Relaxed structures: Pmc21 AlInN2(100) [wurtzite (11-20)] on P-3m1 La2O2Se(01-11)

3 cells of AlInN2(100) on 3 of La2O2Se(01-11), with [01-1] along [1-213]; the film is strained by +4.7% and +0.3% in the plane and −1.5% along its normal. The learned potential PET-MAD placed the film on the substrate, for up to three pairs of terminations. DFT then relaxed up to 6 Å on each side of the interface, with the rest of the substrate held and the rest of the film rigid, and the same atoms of each slab alone.

The interface (36 Al, 36 In, 36 La, 72 N, 36 O and 18 Se atoms), relaxed in r2SCAN+rVV10:
234
Lattice="-2.037 7.9754 0 -12.222 0 0 0 0 50.4" pbc="T T F"
O -12.225 3.3 6.943
O -8.151 3.3 6.943
O -4.077 3.3 6.943
Se -10.187 7.755 7.428
Se -6.113 7.755 7.428
Se -2.039 7.755 7.428
La -10.191 2.239 7.467
La -6.117 2.239 7.467
La -2.043 2.239 7.467
La -12.224 5.404 7.853
La -8.15 5.404 7.853
La -4.076 5.404 7.853
O -10.185 4.385 8.621
O -6.112 4.385 8.621
O -2.038 4.385 8.621
O -10.187 1.717 9.811
O -6.113 1.717 9.811
O -2.039 1.717 9.811
La -12.226 0.635 10.563
La -8.152 0.635 10.563
La -4.078 0.635 10.563
Se -12.224 6.25 10.758
Se -8.15 6.25 10.758
Se -4.076 6.25 10.758
La -10.186 3.863 10.925
La -6.112 3.863 10.925
La -2.038 3.863 10.925
O -12.222 2.789 11.649
O -8.148 2.789 11.649
O -4.074 2.789 11.649
O -12.222 0.161 12.975
O -8.148 0.161 12.975
O -4.074 0.161 12.975
La -12.222 7.051 13.751
La -8.148 7.051 13.751
La -4.074 7.051 13.751
Se -10.185 4.683 13.894
Se -6.111 4.683 13.894
Se -2.037 4.683 13.894
La -12.222 2.314 14.037
La -8.148 2.314 14.037
La -4.074 2.314 14.037
O -10.185 1.228 14.813
O -6.111 1.228 14.813
O -2.037 1.228 14.813
O -12.222 6.576 16.139
O -8.148 6.576 16.139
O -4.074 6.576 16.139
La -10.185 5.49 16.915
La -6.111 5.49 16.915
La -2.037 5.49 16.915
Se -12.222 3.122 17.058
Se -8.148 3.122 17.058
Se -4.074 3.122 17.058
La -10.185 0.753 17.201
La -6.111 0.753 17.201
La -2.037 0.753 17.201
O -10.185 7.643 17.977
O -6.111 7.643 17.977
O -2.037 7.643 17.977
O -10.199 5.022 19.273
O -6.093 5.03 19.309
O -2.031 5.005 19.297
La -8.154 3.956 20.043
La -12.192 3.913 20.077
La -4.074 3.948 20.091
Se -2.014 1.541 20.201
Se -10.184 1.552 20.256
Se -6.126 1.611 20.259
La -10.218 7.211 20.326
La -2.027 7.122 20.362
La -6.084 7.196 20.392
O -8.177 6.198 20.992
O -12.188 6.077 21.142
O -4.059 6.073 21.179
O -12.121 3.344 22.389
O -8.136 3.576 22.411
O -3.981 3.475 22.481
La -2.021 2.122 23.173
La -10.223 2.353 23.338
La -6.214 2.626 23.28
La -8.196 5.848 23.364
Se -2.009 7.731 23.389
Se -4.263 0.249 23.494
Se -8.154 0.218 23.59
La -12.142 5.494 23.572
La -3.882 5.418 23.661
O -6.064 5.154 24.121
O -10.095 4.465 24.344
O -1.56 4.109 24.463
N -10.83 1.278 25.703
N -1.759 1.363 25.715
Al -0.217 0.343 25.835
N -6.74 3.322 25.788
N -3.765 3.799 25.838
N -8.276 6.115 25.812
N -11.452 6.333 25.84
Al -9.331 0.192 25.946
Al -6.637 5.236 25.888
Al -1.994 3.208 25.981
Al -9.912 5.261 25.964
Al -5.123 2.731 26.322
In -3.065 0.379 27.177
N -5.717 6.159 27.334
N -2.362 6.994 27.295
In -8.436 7.697 27.256
N -8.356 0.759 27.445
In -11.287 2.584 27.353
In -8.032 2.9 27.392
In -3.753 5.274 27.41
In -12.727 5.761 27.393
N -4.989 1.388 27.538
N -0.999 3.655 27.501
N -9.838 4.151 27.493
Al -0.363 0.002 29.012
Al -9.319 0.281 29.033
N -1.962 1.039 28.975
N -11.055 1.124 28.978
Al -1.883 2.967 29.047
N -6.688 3.667 28.972
N -3.612 3.777 29.002
Al -9.86 5.274 29.047
Al -6.621 5.605 29.006
N -11.452 6.352 29.037
N -8.339 6.411 29.015
Al -5.104 2.585 29.086
In -3.186 0.366 30.633
N -8.441 0.859 30.633
N -5.068 1.538 30.633
In -11.237 2.51 30.633
In -7.939 3.025 30.633
N -0.972 3.517 30.633
N -9.821 4.197 30.633
In -3.768 5.168 30.633
In -12.692 5.683 30.633
N -5.725 6.176 30.633
N -2.352 6.855 30.633
In -8.521 7.827 30.633
Al -9.338 0.297 32.253
N -1.949 1.037 32.253
N -11.071 1.097 32.253
Al -5.117 2.612 32.253
Al -1.869 2.956 32.253
N -6.702 3.696 32.253
N -3.602 3.756 32.253
Al -9.87 5.271 32.253
Al -6.622 5.614 32.253
N -11.455 6.354 32.253
N -8.355 6.414 32.253
Al -2.401 7.929 32.253
In -3.186 0.366 33.873
N -8.441 0.859 33.873
N -5.068 1.538 33.873
In -11.237 2.51 33.873
In -7.939 3.025 33.873
N -0.972 3.517 33.873
N -9.821 4.197 33.873
In -3.768 5.168 33.873
In -12.692 5.683 33.873
N -5.725 6.176 33.873
N -2.352 6.855 33.873
In -8.521 7.827 33.873
Al -9.338 0.297 35.493
N -1.949 1.037 35.493
N -11.071 1.097 35.493
Al -5.117 2.612 35.493
Al -1.869 2.956 35.493
N -6.702 3.696 35.493
N -3.602 3.756 35.493
Al -9.87 5.271 35.493
Al -6.622 5.614 35.493
N -11.455 6.354 35.493
N -8.355 6.414 35.493
Al -2.401 7.929 35.493
In -3.186 0.366 37.113
N -8.441 0.859 37.113
N -5.068 1.538 37.113
In -11.237 2.51 37.113
In -7.939 3.025 37.113
N -0.972 3.517 37.113
N -9.821 4.197 37.113
In -3.768 5.168 37.113
In -12.692 5.683 37.113
N -5.725 6.176 37.113
N -2.352 6.855 37.113
In -8.521 7.827 37.113
Al -9.338 0.297 38.733
N -1.949 1.037 38.733
N -11.071 1.097 38.733
Al -5.117 2.612 38.733
Al -1.869 2.956 38.733
N -6.702 3.696 38.733
N -3.602 3.756 38.733
Al -9.87 5.271 38.733
Al -6.622 5.614 38.733
N -11.455 6.354 38.733
N -8.355 6.414 38.733
Al -2.401 7.929 38.733
In -3.183 0.36 40.343
N -8.454 0.862 40.342
N -5.069 1.533 40.332
In -11.246 2.511 40.337
In -7.936 3.019 40.343
N -0.985 3.521 40.342
N -9.822 4.191 40.332
In -3.777 5.169 40.337
In -12.689 5.677 40.343
N -5.737 6.179 40.342
N -2.353 6.85 40.332
In -8.53 7.828 40.337
Al -9.327 0.295 41.994
N -1.913 1.029 42.009
N -11.063 1.088 42.011
Al -5.093 2.584 41.988
Al -1.858 2.953 41.994
N -6.666 3.688 42.009
N -3.594 3.746 42.011
Al -9.846 5.243 41.988
Al -6.611 5.612 41.994
N -11.419 6.346 42.009
N -8.347 6.405 42.011
Al -2.377 7.901 41.988
In -6.521 0.003 43.444
In -11.274 2.662 43.444
In -3.805 5.32 43.444
In -3.298 0.282 43.451
N -8.385 0.879 43.499
N -5.011 1.438 43.474
In -8.051 2.941 43.451
N -0.916 3.538 43.499
N -9.764 4.096 43.474
In -12.804 5.599 43.451
N -5.669 6.196 43.499
N -2.295 6.755 43.474

The strained slab of Pmc21 AlInN2(100) [wurtzite (11-20)] alone (36 Al, 36 In and 72 N atoms), relaxed in r2SCAN+rVV10:
144
Lattice="-2.037 7.9754 0 -12.222 0 0 0 0 30.72" pbc="T T F"
N -1.869 1.041 6.516
N -10.988 1.075 6.492
N -6.622 3.699 6.516
N -3.519 3.733 6.492
N -11.375 6.358 6.516
N -8.272 6.392 6.492
Al -9.494 0.151 6.802
Al -0.31 0.213 6.795
Al -2.025 2.81 6.802
Al -5.063 2.872 6.795
Al -9.816 5.53 6.795
Al -6.777 5.468 6.802
In -3.178 0.345 8.029
In -11.2 2.552 8.014
In -7.931 3.003 8.029
In -3.731 5.211 8.014
In -12.684 5.662 8.029
In -8.484 7.869 8.014
N -8.407 0.88 8.147
N -5.042 1.544 8.135
N -0.938 3.538 8.147
N -9.795 4.203 8.135
N -5.691 6.197 8.147
N -2.326 6.861 8.135
N -1.949 1.045 9.719
N -11.057 1.14 9.712
N -6.702 3.704 9.719
N -3.588 3.799 9.712
N -11.455 6.362 9.719
N -8.341 6.457 9.712
Al -9.335 0.311 9.763
Al -5.102 2.642 9.76
Al -1.866 2.97 9.763
Al -9.855 5.301 9.76
Al -6.619 5.628 9.763
Al -2.386 7.959 9.76
In -3.184 0.389 11.349
N -8.438 0.882 11.349
N -5.066 1.561 11.348
In -11.235 2.533 11.349
In -7.937 3.048 11.349
N -0.969 3.54 11.349
N -9.819 4.22 11.348
In -3.766 5.191 11.349
In -12.69 5.706 11.349
N -5.722 6.199 11.349
N -2.35 6.878 11.348
In -8.519 7.85 11.349
Al -9.335 0.32 12.969
N -11.068 1.12 12.969
N -1.947 1.06 12.969
Al -5.115 2.635 12.969
Al -1.866 2.979 12.969
N -6.7 3.719 12.969
N -3.599 3.779 12.969
Al -9.868 5.294 12.969
Al -6.619 5.637 12.969
N -11.453 6.377 12.969
N -8.352 6.437 12.969
Al -2.399 7.952 12.969
In -3.184 0.389 14.589
N -8.438 0.882 14.589
N -5.066 1.561 14.588
In -11.235 2.533 14.589
In -7.937 3.048 14.589
N -0.969 3.54 14.589
N -9.819 4.22 14.588
In -3.766 5.191 14.589
In -12.69 5.706 14.589
N -5.722 6.199 14.589
N -2.35 6.878 14.588
In -8.519 7.85 14.589
Al -9.335 0.32 16.209
N -11.068 1.12 16.209
N -1.947 1.06 16.209
Al -5.115 2.635 16.209
Al -1.866 2.979 16.209
N -6.7 3.719 16.209
N -3.599 3.779 16.209
Al -9.868 5.294 16.209
Al -6.619 5.637 16.209
N -11.453 6.377 16.209
N -8.352 6.437 16.209
Al -2.399 7.952 16.209
In -3.184 0.389 17.829
N -8.438 0.882 17.829
N -5.066 1.561 17.828
In -11.235 2.533 17.829
In -7.937 3.048 17.829
N -0.969 3.54 17.829
N -9.819 4.22 17.828
In -3.766 5.191 17.829
In -12.69 5.706 17.829
N -5.722 6.199 17.829
N -2.35 6.878 17.828
In -8.519 7.85 17.829
Al -9.335 0.32 19.449
N -11.068 1.12 19.449
N -1.947 1.06 19.449
Al -5.115 2.635 19.449
Al -1.866 2.979 19.449
N -6.7 3.719 19.449
N -3.599 3.779 19.449
Al -9.868 5.294 19.449
Al -6.619 5.637 19.449
N -11.453 6.377 19.449
N -8.352 6.437 19.449
Al -2.399 7.952 19.449
N -5.066 1.556 21.048
N -9.819 4.214 21.048
N -2.35 6.872 21.048
In -3.181 0.383 21.059
N -8.451 0.885 21.057
In -11.243 2.534 21.053
In -7.934 3.042 21.059
N -0.982 3.543 21.057
In -3.775 5.192 21.053
In -12.687 5.7 21.059
N -5.735 6.202 21.057
In -8.527 7.851 21.053
Al -9.324 0.318 22.71
N -11.06 1.111 22.727
N -1.911 1.052 22.725
Al -5.09 2.607 22.703
Al -1.855 2.976 22.71
N -6.664 3.711 22.725
N -3.591 3.769 22.727
Al -9.843 5.266 22.703
Al -6.608 5.635 22.71
N -11.417 6.369 22.725
N -8.344 6.428 22.727
Al -2.374 7.924 22.703
In -6.519 0.026 24.16
In -3.296 0.305 24.167
N -8.383 0.902 24.215
N -5.008 1.461 24.19
In -11.272 2.684 24.16
In -8.049 2.964 24.167
N -0.914 3.561 24.215
N -9.761 4.119 24.19
In -3.803 5.343 24.16
In -12.802 5.622 24.167
N -5.667 6.219 24.215
N -2.292 6.777 24.19

The interface (36 Al, 36 In, 36 La, 72 N, 36 O and 18 Se atoms), relaxed in r2SCAN+rVV10:
234
Lattice="-2.037 7.9754 0 -12.222 0 0 0 0 50.4" pbc="T T F"
O -12.225 3.3 6.815
O -8.151 3.3 6.815
O -4.077 3.3 6.815
La -10.191 2.239 7.339
La -6.117 2.239 7.339
La -2.043 2.239 7.339
Se -10.187 7.755 7.299
Se -6.113 7.755 7.299
Se -2.039 7.755 7.299
La -12.224 5.404 7.725
La -8.15 5.404 7.725
La -4.076 5.404 7.725
O -10.185 4.385 8.493
O -6.112 4.385 8.493
O -2.038 4.385 8.493
O -10.187 1.717 9.682
O -6.113 1.717 9.682
O -2.039 1.717 9.682
La -12.226 0.635 10.435
La -8.152 0.635 10.435
La -4.078 0.635 10.435
Se -12.224 6.25 10.63
Se -8.15 6.25 10.63
Se -4.076 6.25 10.63
La -10.186 3.863 10.797
La -6.112 3.863 10.797
La -2.038 3.863 10.797
O -12.222 2.789 11.521
O -8.148 2.789 11.521
O -4.074 2.789 11.521
O -12.222 0.161 12.847
O -8.148 0.161 12.847
O -4.074 0.161 12.847
La -12.222 7.051 13.623
La -8.148 7.051 13.623
La -4.074 7.051 13.623
Se -10.185 4.683 13.766
Se -6.111 4.683 13.766
Se -2.037 4.683 13.766
La -12.222 2.314 13.909
La -8.148 2.314 13.909
La -4.074 2.314 13.909
O -10.185 1.228 14.685
O -6.111 1.228 14.685
O -2.037 1.228 14.685
O -12.222 6.576 16.011
O -8.148 6.576 16.011
O -4.074 6.576 16.011
La -10.185 5.49 16.787
La -6.111 5.49 16.787
La -2.037 5.49 16.787
Se -12.222 3.122 16.93
Se -8.148 3.122 16.93
Se -4.074 3.122 16.93
La -10.185 0.753 17.073
La -6.111 0.753 17.073
La -2.037 0.753 17.073
O -10.185 7.643 17.849
O -6.111 7.643 17.849
O -2.037 7.643 17.849
O -10.18 5.049 19.182
O -6.105 5.005 19.165
O -2.036 5.032 19.151
La -12.242 3.966 19.935
La -4.035 3.917 19.954
La -8.152 3.968 19.965
Se -10.191 1.608 20.117
Se -6.101 1.551 20.058
Se -2.035 1.55 20.117
La -6.093 7.123 20.229
La -2.064 7.202 20.213
La -10.164 7.181 20.262
O -12.228 6.209 20.949
O -8.139 6.105 21.032
O -4.048 6.066 21.002
O -12.262 3.552 22.248
O -3.964 3.33 22.26
O -8.035 3.457 22.32
La -6.098 2.168 22.957
La -10.35 2.648 23.084
La -2.067 2.385 23.23
Se -6.069 7.806 23.221
Se -12.253 0.154 23.287
La -12.22 5.875 23.339
La -3.994 5.516 23.457
Se -8.383 0.378 23.613
La -7.894 5.396 23.571
O -10.107 4.984 23.751
O -1.911 4.569 23.974
O -5.802 4.181 24.064
In -0.949 0.213 25.821
N -2.665 1.519 25.804
N -10.903 3.081 25.768
In -4.24 0.065 25.904
In -8.929 2.183 25.899
N -3.536 6.131 25.925
N -12.235 6.407 25.948
N -6.112 1.048 26.01
In -5.876 3.173 26.015
N -7.845 4.032 25.96
In -1.679 5.098 26.041
In -10.448 5.185 25.968
N -6.163 6.341 27.334
Al -7.048 0.197 27.43
N -11.866 0.779 27.404
Al -2.825 2.487 27.422
Al -11.801 2.701 27.392
N -4.394 3.645 27.443
N -9.211 6.247 27.384
Al -12.328 7.63 27.419
N -8.815 0.847 27.489
N -1.294 3.573 27.459
Al -7.677 5.155 27.463
Al -4.406 5.569 27.463
In -0.928 0.214 29.05
N -10.939 3.353 29.039
N -6.192 0.723 29.099
N -2.825 1.393 29.051
In -8.988 2.354 29.06
In -5.666 2.865 29.063
N -7.558 4.053 29.074
In -1.524 5.012 29.085
In -10.446 5.536 29.062
N -3.49 6.055 29.09
N -12.326 6.668 29.109
In -6.288 7.689 29.068
Al -7.081 0.145 30.681
N -11.914 0.885 30.681
N -8.814 0.945 30.681
Al -2.86 2.46 30.681
Al -11.834 2.803 30.681
N -4.445 3.543 30.681
N -1.345 3.604 30.681
Al -7.613 5.118 30.681
Al -4.365 5.462 30.681
N -9.198 6.202 30.681
N -6.098 6.262 30.681
Al -12.366 7.777 30.681
In -0.929 0.214 32.301
N -6.184 0.706 32.301
N -2.811 1.386 32.3
In -8.98 2.357 32.301
In -5.682 2.872 32.301
N -10.937 3.365 32.301
N -7.564 4.044 32.3
In -1.511 5.016 32.301
In -10.435 5.531 32.301
N -3.467 6.023 32.301
N -12.317 6.703 32.3
In -6.264 7.674 32.301
Al -7.081 0.145 33.921
N -11.914 0.885 33.921
N -8.814 0.945 33.921
Al -2.86 2.46 33.921
Al -11.834 2.803 33.921
N -4.445 3.543 33.921
N -1.345 3.604 33.921
Al -7.613 5.118 33.921
Al -4.365 5.462 33.921
N -9.198 6.202 33.921
N -6.098 6.262 33.921
Al -12.366 7.777 33.921
In -0.929 0.214 35.541
N -6.184 0.706 35.541
N -2.811 1.386 35.54
In -8.98 2.357 35.541
In -5.682 2.872 35.541
N -10.937 3.365 35.541
N -7.564 4.044 35.54
In -1.511 5.016 35.541
In -10.435 5.531 35.541
N -3.467 6.023 35.541
N -12.317 6.703 35.54
In -6.264 7.674 35.541
Al -7.081 0.145 37.161
N -11.914 0.885 37.161
N -8.814 0.945 37.161
Al -2.86 2.46 37.161
Al -11.834 2.803 37.161
N -4.445 3.543 37.161
N -1.345 3.604 37.161
Al -7.613 5.118 37.161
Al -4.365 5.462 37.161
N -9.198 6.202 37.161
N -6.098 6.262 37.161
Al -12.366 7.777 37.161
In -0.929 0.214 38.781
N -6.184 0.706 38.781
N -2.811 1.386 38.78
In -8.98 2.357 38.781
In -5.682 2.872 38.781
N -10.937 3.365 38.781
N -7.564 4.044 38.78
In -1.511 5.016 38.781
In -10.435 5.531 38.781
N -3.467 6.023 38.781
N -12.317 6.703 38.78
In -6.264 7.674 38.781
Al -7.079 0.135 40.362
N -11.918 0.866 40.409
N -8.803 0.968 40.417
Al -2.847 2.466 40.364
Al -11.832 2.794 40.362
N -4.449 3.525 40.409
N -1.334 3.626 40.417
Al -7.6 5.124 40.364
Al -4.363 5.452 40.362
N -9.202 6.183 40.409
N -6.087 6.285 40.417
Al -12.353 7.782 40.364
N -6.144 0.707 41.977
N -2.782 1.36 41.991
N -10.896 3.365 41.977
N -7.535 4.018 41.991
N -3.428 6.023 41.977
N -12.288 6.677 41.991
In -0.917 0.167 42.101
In -8.94 2.375 42.115
In -5.67 2.825 42.101
In -1.47 5.034 42.115
In -10.423 5.484 42.101
In -6.223 7.692 42.115
Al -10.267 0.031 43.322
Al -11.978 2.631 43.314
Al -2.798 2.689 43.322
Al -7.551 5.348 43.322
Al -4.509 5.29 43.314
Al -9.262 7.948 43.314
N -11.822 0.863 43.6
N -8.723 0.888 43.623
N -4.353 3.522 43.6
N -1.254 3.547 43.623
N -9.105 6.18 43.6
N -6.007 6.205 43.623

The strained slab of Pmc21 AlInN2(100) [wurtzite (11-20)] alone (36 Al, 36 In and 72 N atoms), relaxed in r2SCAN+rVV10:
144
Lattice="-2.037 7.9754 0 -12.222 0 0 0 0 30.72" pbc="T T F"
In -1.028 0.153 6.533
N -6.125 0.751 6.507
N -2.761 1.29 6.534
In -9.019 2.506 6.541
In -5.781 2.812 6.533
N -10.878 3.41 6.507
N -7.514 3.949 6.534
In -1.55 5.164 6.541
In -10.534 5.47 6.533
N -3.409 6.068 6.507
N -12.267 6.607 6.534
In -6.303 7.822 6.541
Al -7.062 0.159 8.011
N -11.87 0.893 7.992
N -8.801 0.943 7.991
Al -2.834 2.44 8.014
Al -11.815 2.817 8.011
N -4.401 3.551 7.992
N -1.332 3.601 7.991
Al -7.587 5.098 8.014
Al -4.346 5.476 8.011
N -9.154 6.21 7.992
N -6.085 6.259 7.991
Al -12.34 7.757 8.014
In -0.924 0.223 9.649
In -5.677 2.881 9.649
In -10.43 5.54 9.649
N -6.194 0.724 9.671
N -2.809 1.395 9.68
In -8.987 2.371 9.655
N -10.947 3.382 9.671
N -7.562 4.053 9.68
In -1.518 5.029 9.655
N -3.478 6.041 9.671
N -12.315 6.712 9.68
In -6.271 7.688 9.655
Al -7.079 0.158 11.272
N -11.912 0.898 11.272
N -8.812 0.959 11.272
Al -2.859 2.474 11.272
Al -11.832 2.817 11.272
N -4.443 3.557 11.272
N -1.343 3.617 11.272
Al -7.612 5.132 11.272
Al -4.363 5.475 11.272
N -9.196 6.215 11.272
N -6.096 6.276 11.272
Al -12.365 7.79 11.272
In -0.928 0.227 12.892
N -6.182 0.72 12.892
N -2.809 1.399 12.891
In -8.978 2.371 12.892
In -5.681 2.886 12.892
N -10.935 3.378 12.892
N -7.562 4.058 12.891
In -1.509 5.03 12.892
In -10.434 5.544 12.892
N -3.466 6.037 12.892
N -12.316 6.716 12.891
In -6.262 7.688 12.892
Al -7.079 0.158 14.512
N -11.912 0.898 14.512
N -8.812 0.959 14.512
Al -2.859 2.474 14.512
Al -11.832 2.817 14.512
N -4.443 3.557 14.512
N -1.343 3.617 14.512
Al -7.612 5.132 14.512
Al -4.363 5.475 14.512
N -9.196 6.215 14.512
N -6.096 6.276 14.512
Al -12.365 7.79 14.512
In -0.928 0.227 16.132
N -6.182 0.72 16.132
N -2.809 1.399 16.131
In -8.978 2.371 16.132
In -5.681 2.886 16.132
N -10.935 3.378 16.132
N -7.562 4.058 16.131
In -1.509 5.03 16.132
In -10.434 5.544 16.132
N -3.466 6.037 16.132
N -12.316 6.716 16.131
In -6.262 7.688 16.132
Al -7.079 0.158 17.752
N -11.912 0.898 17.752
N -8.812 0.959 17.752
Al -2.859 2.474 17.752
Al -11.832 2.817 17.752
N -4.443 3.557 17.752
N -1.343 3.617 17.752
Al -7.612 5.132 17.752
Al -4.363 5.475 17.752
N -9.196 6.215 17.752
N -6.096 6.276 17.752
Al -12.365 7.79 17.752
In -0.928 0.227 19.372
N -6.182 0.72 19.372
N -2.809 1.399 19.371
In -8.978 2.371 19.372
In -5.681 2.886 19.372
N -10.935 3.378 19.372
N -7.562 4.058 19.371
In -1.509 5.03 19.372
In -10.434 5.544 19.372
N -3.466 6.037 19.372
N -12.316 6.716 19.371
In -6.262 7.688 19.372
Al -7.077 0.149 20.954
N -11.917 0.88 21
N -8.801 0.981 21.008
Al -2.845 2.479 20.956
Al -11.83 2.808 20.954
N -4.447 3.538 21
N -1.332 3.64 21.008
Al -7.598 5.138 20.956
Al -4.361 5.466 20.954
N -9.2 6.197 21
N -6.085 6.298 21.008
Al -12.351 7.796 20.956
N -6.142 0.72 22.568
N -2.78 1.374 22.582
N -10.895 3.379 22.568
N -7.533 4.032 22.582
N -3.426 6.037 22.568
N -12.286 6.691 22.582
In -0.915 0.18 22.692
In -8.938 2.389 22.706
In -5.668 2.839 22.692
In -1.469 5.047 22.706
In -10.421 5.497 22.692
In -6.222 7.706 22.706
Al -10.265 0.045 23.913
Al -11.977 2.645 23.905
Al -2.796 2.703 23.913
Al -4.508 5.303 23.905
Al -7.549 5.362 23.913
Al -9.261 7.962 23.905
N -11.82 0.877 24.191
N -8.721 0.902 24.215
N -4.351 3.535 24.191
N -1.252 3.561 24.215
N -9.104 6.194 24.191
N -6.005 6.219 24.215
